Relaxed structures from a DFT study of these cases:
- an O vacancy with added 2 H near the interface of amorphous Al2O3 on amorphous InGaZnO4
- an O vacancy near the interface of amorphous Al2O3 on amorphous InGaZnO4

They can include metastable forms and reference structures, such as a clean host or a free molecule. Learned potentials proposed many of the starting structures, and made any amorphous part.

A periodic cell (Al52Ga20H2In20O157Zn20, charge +2), relaxed in r2SCAN:
271
Lattice="11 0 0 0 11 0 0 0 25.6374" pbc="T T T"
O 7.675 9.493 0.161
Ga 8.431 4.03 0.326
O 0.42 10.09 0.259
In 2.425 4.044 0.649
Zn 3.576 0.6 0.75
O 5.766 7.292 0.661
Zn 7.085 0.219 0.819
In 9.513 9.175 0.972
O 5.774 3.252 1.054
Ga 5.751 5.391 1.147
O 3.885 5.466 1.058
In 3.69 7.645 1.055
O 9.206 5.461 1.211
In 0.099 6.33 1.226
O 1.539 7.873 1.178
O 3.086 2.309 1.624
O 8.971 2.797 1.573
Zn 10.863 3.076 1.613
O 3.415 9.874 1.605
O 0.377 1.177 1.719
Zn 1.543 9.779 1.924
O 0.954 4.558 2.206
O 8.791 10.734 2.347
O 5.86 0.358 2.384
Ga 5.833 2.212 2.529
O 9.703 7.719 2.526
O 6.425 5.571 2.894
Ga 10.358 0.421 3.042
Zn 8.553 5.967 3.038
O 4.337 7.722 3.086
Ga 2.859 2.122 3.443
Zn 8.839 2.979 3.519
O 0.405 9.871 3.498
In 4.321 9.932 3.517
O 1.027 6.795 3.673
O 7.165 2.175 3.805
O 4.615 2.759 3.855
Ga 1.314 4.951 4.021
Ga 10.752 8.119 3.996
O 2.908 0.418 4.059
Zn 5.005 4.764 4.055
In 7.4 10.995 4.124
Zn 2.867 7.188 4.232
O 9.425 4.609 4.287
In 6.065 7.37 4.312
O 1.63 3.074 4.367
O 10.072 1.548 4.458
O 6.076 9.429 4.455
O 3.198 5.259 4.558
O 7.985 6.926 4.95
Zn 1.642 10.298 5.04
O 2.972 8.903 5.094
O 8.805 10.102 5.424
Ga 5.709 2.46 5.496
O 6.191 4.264 5.554
Zn 0.106 3.012 5.657
O 10.68 8.196 5.795
O 6.577 0.925 5.917
O 0.853 4.972 5.914
In 8.302 5.019 5.983
O 5.078 6.858 6.122
In 2.785 4.094 6.396
In 9.769 0.595 6.469
O 4.125 2.366 6.562
In 8.683 8.299 6.605
O 0.832 10.803 6.721
Zn 0.281 6.586 6.761
In 3.868 8.318 6.923
O 9.699 2.675 7.01
Zn 2.713 0.978 7.123
O 1.474 2.571 7.162
O 4.128 10.427 7.292
Zn 5.654 5.424 7.391
O 9.396 6.348 7.384
O 1.755 7.714 7.588
In 6.329 10.857 7.658
O 7.431 4.466 7.804
O 7.026 8.844 7.782
Ga 0.806 9.322 7.863
O 3.998 4.537 8.037
O 8.419 0.437 8.111
In 8.068 2.577 8.509
O 6.056 1.897 8.629
Ga 4.395 2.737 8.553
O 10.102 9.054 8.574
In 0.236 3.057 8.799
Zn 8.54 5.534 9.033
O 4.179 8.343 9.034
O 3.302 1.195 9.11
Ga 3.854 10.24 9.201
O 5.913 6.128 9.277
O 1.936 9.778 9.326
O 10.921 1.117 9.509
O 9.437 3.826 9.641
Zn 2.244 7.612 9.568
In 6.288 8.166 9.644
O 5.668 10.415 9.81
O 1.708 3.869 9.998
In 9.323 10.935 9.965
Zn 1.611 0.518 10.108
Ga 9.984 7.898 10.087
O 8.307 7.08 10.217
Ga 4.675 5.284 10.329
O 0.474 6.901 10.327
O 4.535 3.415 10.382
Zn 6.083 1.298 10.559
O 8.039 1.523 10.561
O 3.182 6.404 10.753
Ga 2.881 2.967 11.197
O 9.752 9.367 11.25
In 1.199 5.294 11.561
O 2.17 1.355 11.705
In 9.193 2.846 11.695
O 3.361 9.348 11.828
Zn 7.516 6.253 11.942
O 5.871 8.485 11.937
O 5.421 5.922 12.015
Ga 4.202 7.503 11.961
O 5.179 1.23 12.242
O 10.984 3.61 12.239
O 8.102 4.506 12.387
Zn 4.985 10.329 12.351
O 2.826 4.201 12.534
O 10.079 1.054 12.746
Ga 0.907 1.227 13.022
Ga 9.776 8.922 13.035
O 8.283 7.73 13.193
Ga 2.268 9.108 13.315
Zn 4.332 4.893 13.409
O 0.528 8.252 13.369
O 3.248 7.336 13.506
O 0.586 5.565 13.593
Ga 5.862 2.039 13.708
Ga 6.663 8.416 13.729
O 7.716 2.151 13.771
O 1.46 10.706 13.927
Al 0.081 3.94 14.031
Al 7.738 4.013 14.04
O 5.84 3.848 14.057
O 6.219 10.163 14.061
O 0.984 2.442 14.352
O 9.468 9.934 14.525
Al 0.652 6.944 14.576
In 9.273 1.077 14.757
O 9.439 3.725 14.807
O 7.469 5.516 15.052
O 3.054 9.194 15.136
O 5.745 7.562 15.217
Al 3.608 7.465 15.315
O 5.291 1.429 15.412
O 4.092 5.658 15.367
O 10.197 7.198 15.515
O 1.935 6.741 15.733
Al 1.857 10.38 15.661
Al 6.175 10.91 15.654
Al 5.808 5.607 15.797
O 3.054 3.361 15.909
Al 9.807 8.928 15.925
O 0.639 4.23 16.021
Al 8.664 6.446 16.002
Al 1.406 2.468 16.095
Al 2.389 5.008 16.087
O 7.817 0.285 16.227
O 2.218 0.919 16.349
O 8.21 8.201 16.347
O 0.382 9.603 16.447
O 10.548 1.862 16.544
Al 4.575 2.711 16.482
Al 9.857 3.588 16.634
O 5.733 4.055 16.828
O 5.528 9.727 16.795
Al 6.521 8.189 16.874
O 8.12 2.802 17.201
O 8.974 5.143 17.183
O 3.917 7.625 17.264
O 6.672 6.343 17.376
Al 7.318 4.31 17.59
Al 7.899 1.158 17.761
Al 4.16 9.272 17.796
O 2.658 10.061 17.779
O 2.338 5.212 17.872
O 4.248 1.855 18.001
O 1.542 2.54 18.076
Al 2.579 0.969 18.172
Al 0.907 9.499 18.166
Al 2.697 6.854 18.307
O 10.375 3.576 18.536
Al 10.879 1.781 18.589
O 6.501 0.579 18.705
O 1.262 7.809 18.653
O 6.826 8.51 18.663
O 0.829 0.184 18.835
O 9.301 0.856 18.794
Al 1.204 4.198 18.817
O 10.198 9.066 18.827
Al 7.261 6.829 19.072
O 8.983 6.696 19.345
O 7.497 4.523 19.356
Al 9.424 4.907 19.401
Al 5.045 1.413 19.538
Al 10.646 7.415 19.505
O 4.584 9.271 19.573
O 0.225 5.604 19.662
Al 9.486 10.382 19.738
O 3.564 6.693 19.845
Al 6.408 9.927 19.762
O 3.263 0.766 19.977
O 2.196 4.037 20.331
O 6.056 6.35 20.263
O 0.524 1.958 20.443
Al 4.918 7.706 20.627
O 7.985 10.183 20.551
Al 1.037 0.234 20.693
O 5.795 2.706 20.722
Al 6.2 4.615 20.719
O 1.985 9.663 20.812
O 5.532 0.192 20.878
Al 3.049 5.436 20.953
Al 3.731 10.274 20.977
O 9.546 4.628 21.159
O 10.441 10.557 21.157
O 10.891 7.547 21.302
O 6.269 8.643 21.418
Al 1.51 2.897 21.511
O 4.511 4.673 21.581
Al 0.119 5.596 21.657
Al 1.66 8.135 21.731
Al 6.695 1.318 21.811
O 1.889 6.313 21.943
O 3.679 8.281 21.889
Al 7.657 9.449 22.146
O 8.222 2.207 22.295
Al 8.633 3.973 22.443
O 7.027 4.736 22.396
O 1.144 0.494 22.528
O 2.949 2.404 22.501
Al 4.561 3.123 22.479
O 0.663 3.979 22.56
O 3.855 10.7 22.836
Al 10.658 10.406 22.895
O 9.174 9.073 22.987
O 7.1 10.913 22.988
O 5.551 1.774 23.124
Al 2.61 0.847 23.325
O 10.31 5.927 23.292
O 0.745 8.845 23.291
Al 10.215 7.677 23.358
Al 4.159 8.286 23.563
O 4.775 6.524 23.694
Al 5.438 10.945 23.738
Al 6.087 5.27 23.82
H 3.958 6.007 23.788
Al 8.777 1.747 23.949
H 7.303 7.238 24.015
O 9.291 3.616 24.144
O 4.968 3.865 24.119
O 10.113 0.628 24.206
Al 0.106 4.342 24.191
O 5.48 9.196 24.239
O 2.887 8.262 24.725
O 2.219 0.79 24.992
Al 5.804 2.467 25.021
O 7.522 1.899 25.15
Al 1.16 8.568 25.118
O 1.161 5.351 25.222
O 10.45 7.79 25.199
Al 6.66 8.237 25.155
O 5.2 0.77 25.332
O 0.539 2.857 25.316
O 6.975 5.012 25.324
Al 0.518 0.976 25.522

A periodic cell (Al52Ga20H2In20O157Zn20, charge +2), relaxed in r2SCAN:
271
Lattice="11 0 0 0 11 0 0 0 25.6374" pbc="T T T"
O 7.696 9.551 0.153
O 0.338 9.958 0.224
Ga 8.366 3.819 0.346
In 2.606 3.976 0.487
Zn 3.61 0.547 0.733
O 5.789 7.237 0.686
Zn 7.318 0.348 0.91
In 9.508 9.051 0.956
Ga 5.749 5.332 1.146
O 9.044 5.369 1.135
In 0.01 6.172 1.104
In 3.62 7.576 1.117
O 1.446 7.768 1.143
O 5.87 3.282 1.159
O 3.888 5.463 1.197
O 3.135 2.248 1.624
O 9.127 2.679 1.599
Zn 0.031 2.942 1.643
O 3.391 9.806 1.599
O 0.442 1.014 1.729
Zn 1.51 9.712 1.876
O 1 4.52 2.124
O 5.87 0.323 2.311
O 8.792 10.669 2.338
O 9.698 7.589 2.487
Ga 5.809 2.152 2.566
O 6.43 5.565 2.899
Zn 8.51 5.873 3.002
Ga 10.363 0.338 3.053
O 4.338 7.7 3.109
Ga 2.852 2.065 3.427
Zn 8.878 2.911 3.518
O 0.391 9.772 3.474
In 4.3 9.892 3.518
O 1.085 6.744 3.685
O 7.192 2.11 3.789
O 4.609 2.701 3.888
Zn 5.024 4.719 4.037
Ga 1.353 4.9 3.953
Ga 10.766 8.007 3.954
O 2.895 0.371 4.076
In 7.401 10.966 4.15
O 1.585 3.023 4.293
O 9.405 4.571 4.266
Zn 2.902 7.13 4.297
In 6.072 7.346 4.323
O 6.072 9.411 4.437
O 10.09 1.477 4.461
O 3.22 5.19 4.556
O 7.98 6.902 4.976
Zn 1.612 10.223 5.023
O 2.977 8.868 5.112
Ga 5.691 2.436 5.529
O 6.199 4.228 5.55
O 8.8 10.086 5.451
Zn 0.115 2.993 5.642
O 10.675 8.144 5.751
O 6.566 0.904 5.927
O 0.867 4.938 5.876
In 8.314 4.992 5.979
O 5.057 6.833 6.12
In 2.785 4.089 6.407
In 9.783 0.575 6.489
O 4.112 2.353 6.582
In 8.699 8.269 6.605
Zn 0.299 6.556 6.73
O 0.84 10.772 6.713
In 3.877 8.308 6.942
O 9.697 2.667 6.993
Zn 2.712 0.951 7.115
O 1.474 2.553 7.15
O 4.135 10.413 7.304
Zn 5.659 5.412 7.39
O 9.421 6.316 7.383
O 1.756 7.696 7.589
In 6.341 10.838 7.67
O 7.433 4.463 7.804
O 7.03 8.823 7.775
Ga 0.814 9.306 7.873
O 4 4.531 8.042
O 8.424 0.432 8.127
In 8.069 2.574 8.504
O 6.057 1.895 8.626
Ga 4.391 2.728 8.56
O 10.104 9.038 8.56
In 0.238 3.056 8.787
Zn 8.551 5.531 9.029
O 3.305 1.183 9.11
O 4.185 8.335 9.05
Ga 3.86 10.231 9.215
O 5.915 6.125 9.274
O 1.939 9.768 9.333
O 10.931 1.107 9.478
O 9.443 3.821 9.636
Zn 2.24 7.603 9.57
In 6.299 8.159 9.644
O 5.682 10.408 9.809
O 1.701 3.878 9.993
In 9.328 10.957 9.993
Zn 1.618 0.519 10.099
Ga 9.982 7.903 10.083
O 8.308 7.081 10.212
Ga 4.675 5.288 10.325
O 0.471 6.907 10.335
O 4.532 3.418 10.386
Zn 6.085 1.296 10.55
O 8.037 1.542 10.562
O 3.181 6.404 10.758
Ga 2.877 2.984 11.194
O 9.749 9.37 11.248
In 1.192 5.303 11.563
O 2.171 1.371 11.691
In 9.186 2.869 11.696
O 3.374 9.363 11.812
Zn 7.515 6.279 11.943
O 5.881 8.49 11.945
O 5.42 5.931 12.012
Ga 4.208 7.512 11.956
O 5.19 1.232 12.233
O 10.985 3.615 12.247
O 8.118 4.543 12.39
Zn 4.996 10.335 12.356
O 2.817 4.209 12.541
O 10.081 1.051 12.708
Ga 0.903 1.252 13
Ga 9.782 8.94 13.041
O 8.289 7.75 13.202
Ga 2.277 9.124 13.299
Zn 4.332 4.9 13.405
O 0.534 8.275 13.364
O 3.25 7.366 13.501
O 0.569 5.589 13.591
Ga 5.888 2.05 13.686
O 7.742 2.18 13.743
Ga 6.67 8.435 13.738
O 1.476 10.732 13.897
O 5.851 3.861 14.036
Al 0.079 3.962 14.038
Al 7.744 4.044 14.039
O 6.225 10.18 14.069
O 0.95 2.441 14.356
O 9.483 9.956 14.531
Al 0.649 6.97 14.574
In 9.295 1.098 14.735
O 9.437 3.752 14.816
O 7.479 5.545 15.058
O 3.067 9.226 15.13
O 5.744 7.59 15.223
Al 3.606 7.498 15.316
O 5.303 1.452 15.385
O 4.093 5.691 15.354
O 10.202 7.237 15.526
Al 1.871 10.42 15.626
O 1.936 6.769 15.724
Al 6.179 10.933 15.661
Al 5.809 5.659 15.786
O 3.051 3.391 15.871
Al 9.819 8.966 15.948
O 0.647 4.253 16.012
Al 8.667 6.489 16.012
Al 1.409 2.491 16.091
Al 2.399 5.04 16.079
O 7.83 0.332 16.201
O 2.226 0.945 16.342
Al 4.586 2.753 16.428
O 8.21 8.241 16.362
O 0.415 9.64 16.424
O 10.538 1.876 16.543
Al 9.862 3.611 16.635
O 5.735 4.093 16.787
O 5.537 9.749 16.816
Al 6.523 8.202 16.898
O 8.119 2.862 17.223
O 8.995 5.188 17.198
O 3.915 7.652 17.291
O 6.662 6.371 17.362
Al 7.296 4.371 17.576
Al 7.929 1.204 17.73
Al 4.178 9.289 17.837
O 2.7 10.114 17.81
O 4.276 1.916 17.948
O 2.362 5.24 17.865
O 1.553 2.566 18.073
Al 0.936 9.55 18.142
Al 2.616 1.02 18.164
Al 2.701 6.877 18.343
O 10.397 3.599 18.495
O 6.506 0.602 18.616
Al 10.883 1.797 18.595
O 1.289 7.878 18.663
O 6.764 8.497 18.698
O 0.842 0.205 18.846
O 9.293 0.864 18.799
Al 1.199 4.239 18.788
O 10.195 9.108 18.751
Al 7.224 6.781 19.114
O 7.469 4.72 19.312
Al 9.424 4.976 19.29
O 8.971 6.774 19.342
Al 5.105 1.548 19.484
Al 10.639 7.473 19.465
O 0.219 5.683 19.565
Al 6.404 10.058 19.634
O 4.615 9.337 19.653
Al 9.445 10.364 19.718
O 3.32 0.889 19.933
O 3.536 6.718 19.899
O 6.001 6.387 20.343
O 0.485 1.943 20.446
O 2.129 4.083 20.351
O 5.969 2.815 20.507
O 7.934 10.079 20.512
Al 0.982 0.221 20.712
Al 4.897 7.758 20.732
O 5.591 0.336 20.849
Al 6.198 4.638 20.788
O 2.056 9.738 20.856
Al 3.778 10.465 20.939
O 9.608 4.52 20.984
Al 3.015 5.46 21.012
O 10.395 10.523 21.145
O 10.881 7.617 21.261
Al 1.426 2.924 21.495
Al 0.041 5.608 21.573
O 4.444 4.654 21.729
Al 1.675 8.157 21.737
O 6.167 8.6 21.745
Al 6.622 1.624 21.828
O 1.775 6.294 21.95
O 3.599 8.173 21.989
Al 7.565 9.562 22.162
O 8.235 2.356 22.312
O 7.16 4.916 22.375
O 2.79 2.397 22.545
Al 8.818 4.186 22.474
O 1.069 0.461 22.553
O 0.544 3.977 22.566
O 3.913 10.838 22.777
Al 4.219 3.34 22.895
Al 10.59 10.39 22.9
O 7.01 0.088 22.994
O 9.866 5.935 23.012
O 9.085 9.117 22.99
O 5.628 2.321 23.152
Al 10.121 7.669 23.22
Al 2.544 0.808 23.342
O 0.696 8.818 23.276
Al 4.173 8.135 23.612
Al 6.662 5.835 23.778
O 4.974 6.471 23.758
Al 5.407 10.91 23.787
Al 8.726 1.77 23.916
H 4.367 5.787 24.095
O 10.034 0.599 24.215
O 9.364 3.58 24.209
H 7.403 7.293 24.163
Al 0.172 4 24.266
O 5.394 9.194 24.338
O 4.179 3.67 24.634
O 2.868 8.114 24.741
O 2.201 0.543 24.998
Al 5.718 2.611 25.06
O 1.089 5.203 25.145
O 10.396 7.655 25.095
Al 1.113 8.444 25.072
O 5.162 0.876 25.238
O 7.528 1.989 25.218
O 6.825 4.777 25.169
O 0.649 2.641 25.314
Al 6.581 8.352 25.31
Al 0.505 0.811 25.523

A periodic cell (Al52Ga20H2In20O157Zn20, charge +2), relaxed in r2SCAN:
271
Lattice="11 0 0 0 11 0 0 0 25.6374" pbc="T T T"
O 7.685 9.579 0.215
O 0.32 9.869 0.183
Ga 8.366 3.776 0.342
In 2.645 3.944 0.527
O 5.68 7.247 0.614
Zn 3.607 0.5 0.743
In 9.509 9.008 0.914
Zn 7.373 0.372 0.955
O 5.935 3.253 1.149
Ga 5.773 5.336 1.064
In 0.037 6.114 1.099
In 3.591 7.505 1.133
O 1.435 7.719 1.076
O 9.113 5.293 1.153
O 3.913 5.396 1.305
O 3.145 2.19 1.643
O 9.137 2.612 1.581
Zn 0.047 2.868 1.635
O 3.377 9.754 1.6
O 0.445 0.929 1.716
Zn 1.492 9.657 1.836
O 1.023 4.445 2.122
O 5.885 0.304 2.336
O 9.709 7.559 2.44
O 8.801 10.632 2.366
Ga 5.824 2.137 2.564
O 6.453 5.583 2.839
Zn 8.509 5.832 2.979
Ga 10.372 0.287 3.066
O 4.337 7.677 3.12
Ga 2.874 2.027 3.447
Zn 8.903 2.881 3.502
O 0.41 9.723 3.463
In 4.296 9.86 3.517
O 1.094 6.705 3.628
O 7.207 2.102 3.792
O 4.623 2.694 3.88
Ga 1.376 4.866 3.942
Ga 10.77 7.963 3.924
Zn 5.032 4.714 3.956
O 2.912 0.342 4.114
In 7.392 10.945 4.15
O 1.62 2.998 4.321
O 9.411 4.545 4.259
Zn 2.9 7.102 4.306
In 6.074 7.324 4.322
O 10.124 1.456 4.456
O 3.236 5.173 4.547
O 6.062 9.391 4.46
O 7.987 6.89 4.962
Zn 1.604 10.186 5.025
O 2.965 8.832 5.121
Ga 5.713 2.445 5.515
O 6.201 4.243 5.509
O 8.803 10.074 5.45
Zn 0.129 2.982 5.647
O 10.672 8.105 5.718
O 6.582 0.909 5.93
O 0.883 4.93 5.865
In 8.309 4.98 5.961
O 5.067 6.829 6.131
In 2.802 4.072 6.393
In 9.787 0.564 6.478
O 4.135 2.345 6.58
In 8.7 8.252 6.587
Zn 0.3 6.541 6.727
O 0.838 10.754 6.714
In 3.878 8.296 6.944
O 9.712 2.653 6.994
Zn 2.728 0.945 7.104
O 1.489 2.542 7.157
O 4.139 10.404 7.302
Zn 5.66 5.404 7.386
O 9.418 6.304 7.377
O 1.748 7.69 7.598
In 6.346 10.829 7.66
O 7.428 4.447 7.787
O 7.043 8.816 7.777
Ga 0.821 9.305 7.89
O 4.004 4.521 8.04
O 8.43 0.425 8.119
In 8.075 2.562 8.497
O 6.064 1.883 8.633
Ga 4.401 2.721 8.559
O 10.109 9.033 8.572
In 0.244 3.043 8.788
Zn 8.543 5.52 9.018
O 3.312 1.176 9.117
O 4.185 8.328 9.052
Ga 3.866 10.228 9.21
O 5.921 6.112 9.282
O 1.947 9.764 9.345
O 10.937 1.101 9.501
O 9.439 3.81 9.631
Zn 2.244 7.597 9.574
In 6.3 8.15 9.64
O 5.688 10.394 9.808
O 1.703 3.863 10.002
In 9.334 10.934 9.972
Zn 1.627 0.513 10.115
Ga 9.983 7.89 10.09
O 8.31 7.067 10.214
Ga 4.679 5.282 10.338
O 0.477 6.903 10.347
O 4.538 3.413 10.387
Zn 6.098 1.279 10.55
O 8.05 1.518 10.567
O 3.184 6.402 10.768
Ga 2.886 2.97 11.195
O 9.746 9.361 11.255
In 1.208 5.299 11.566
O 2.171 1.364 11.714
In 9.183 2.861 11.693
O 3.368 9.362 11.837
Zn 7.511 6.268 11.942
O 5.417 5.928 12.026
Ga 4.2 7.509 11.974
O 5.875 8.483 11.955
O 5.197 1.224 12.231
O 10.963 3.648 12.243
O 8.103 4.528 12.396
Zn 5 10.328 12.359
O 2.829 4.2 12.537
O 10.089 1.071 12.747
Ga 0.913 1.248 13.034
Ga 9.777 8.927 13.044
O 8.285 7.737 13.211
Ga 2.273 9.134 13.324
Zn 4.328 4.897 13.419
O 0.534 8.273 13.376
O 3.246 7.363 13.525
O 0.625 5.579 13.618
Ga 5.886 2.043 13.685
Ga 6.664 8.425 13.745
O 7.739 2.178 13.767
O 1.458 10.73 13.945
O 5.84 3.85 14.049
Al 0.067 3.97 14.025
Al 7.735 4.04 14.048
O 6.233 10.175 14.072
O 0.968 2.478 14.357
O 9.478 9.944 14.536
Al 0.662 6.97 14.585
In 9.286 1.087 14.752
O 9.44 3.774 14.823
O 7.462 5.539 15.073
O 3.062 9.231 15.146
O 5.743 7.588 15.241
Al 3.606 7.505 15.337
O 5.298 1.442 15.383
O 4.085 5.695 15.379
O 10.197 7.222 15.515
Al 1.863 10.407 15.679
Al 6.182 10.928 15.662
Al 5.799 5.663 15.812
O 1.929 6.786 15.763
O 3.047 3.4 15.896
Al 9.81 8.947 15.943
Al 8.669 6.473 16.01
Al 1.401 2.506 16.095
O 0.645 4.263 16.071
Al 2.398 5.052 16.103
O 7.831 0.32 16.215
O 2.203 0.956 16.354
Al 4.585 2.746 16.423
O 8.213 8.221 16.385
O 10.55 1.891 16.549
O 0.391 9.615 16.472
Al 9.858 3.614 16.642
O 5.731 4.084 16.801
O 5.539 9.749 16.813
Al 6.522 8.207 16.918
O 8.117 2.842 17.226
O 8.978 5.176 17.201
O 3.899 7.678 17.3
O 6.633 6.367 17.39
Al 7.299 4.35 17.578
Al 7.916 1.185 17.753
Al 4.176 9.319 17.839
O 2.672 10.11 17.79
O 4.273 1.889 17.933
O 2.369 5.263 17.895
O 1.554 2.577 18.098
Al 2.607 1.024 18.164
Al 0.916 9.533 18.19
Al 2.689 6.913 18.359
O 10.383 3.607 18.532
Al 10.89 1.811 18.608
O 6.508 0.575 18.65
O 6.76 8.493 18.724
O 9.318 0.887 18.789
Al 1.185 4.25 18.763
O 1.28 7.891 18.803
O 10.184 9.094 18.837
O 0.84 0.203 18.874
Al 7.207 6.781 19.12
O 7.483 4.674 19.325
Al 9.393 4.967 19.33
O 8.942 6.756 19.329
Al 5.113 1.532 19.462
O 0.196 5.703 19.539
Al 10.567 7.476 19.578
O 4.584 9.371 19.636
Al 9.499 10.425 19.743
Al 6.421 10.002 19.765
O 3.287 0.916 19.937
O 3.602 6.728 19.87
O 2.044 4.158 20.397
O 6.03 6.368 20.388
O 0.483 1.967 20.466
O 5.895 2.824 20.494
O 7.996 10.26 20.545
Al 1.042 0.247 20.73
Al 4.941 7.784 20.681
Al 6.213 4.602 20.775
O 5.564 0.365 20.866
O 2.135 9.754 20.904
Al 3.823 10.527 20.948
Al 3.03 5.508 20.986
O 9.632 4.596 21.076
O 10.493 10.453 21.149
Al 0.187 5.553 21.409
Al 1.408 2.94 21.544
O 10.535 7.29 21.497
O 6.258 8.779 21.459
Al 6.592 1.636 21.832
O 4.375 4.727 21.835
O 1.792 6.428 21.838
Al 1.907 8.258 21.896
O 3.746 8.136 22.041
Al 7.616 9.649 22.155
O 8.242 2.295 22.273
O 7.011 4.668 22.362
O 1.079 0.547 22.55
Al 8.717 4.136 22.478
O 2.773 2.453 22.596
O 0.57 4.112 22.594
O 3.915 10.877 22.776
H 4.949 5.843 22.891
Al 10.66 10.339 22.907
O 7.009 0.108 23.019
Al 4.219 3.368 22.979
O 9.09 9.138 22.998
O 5.596 2.287 23.166
Al 9.8 7.508 23.192
O 0.845 8.911 23.233
O 8.872 5.982 23.277
Al 2.554 0.83 23.365
O 5.375 6.504 23.5
Al 7.115 5.877 23.736
Al 4.309 7.963 23.674
Al 5.398 10.9 23.792
Al 8.723 1.698 23.885
O 10.046 0.543 24.206
O 9.406 3.5 24.169
Al 0.199 3.877 24.296
O 5.435 9.176 24.28
H 7.5 7.446 24.384
O 4.184 3.563 24.723
O 2.91 7.942 24.691
O 10.446 7.554 24.933
O 2.204 0.451 25
Al 1.13 8.359 24.975
Al 5.721 2.545 25.08
O 7.541 1.96 25.197
O 6.917 4.821 25.187
O 1.081 5.116 25.151
O 5.172 0.821 25.269
O 0.682 2.539 25.311
Al 6.584 8.377 25.342
Al 0.504 0.725 25.515
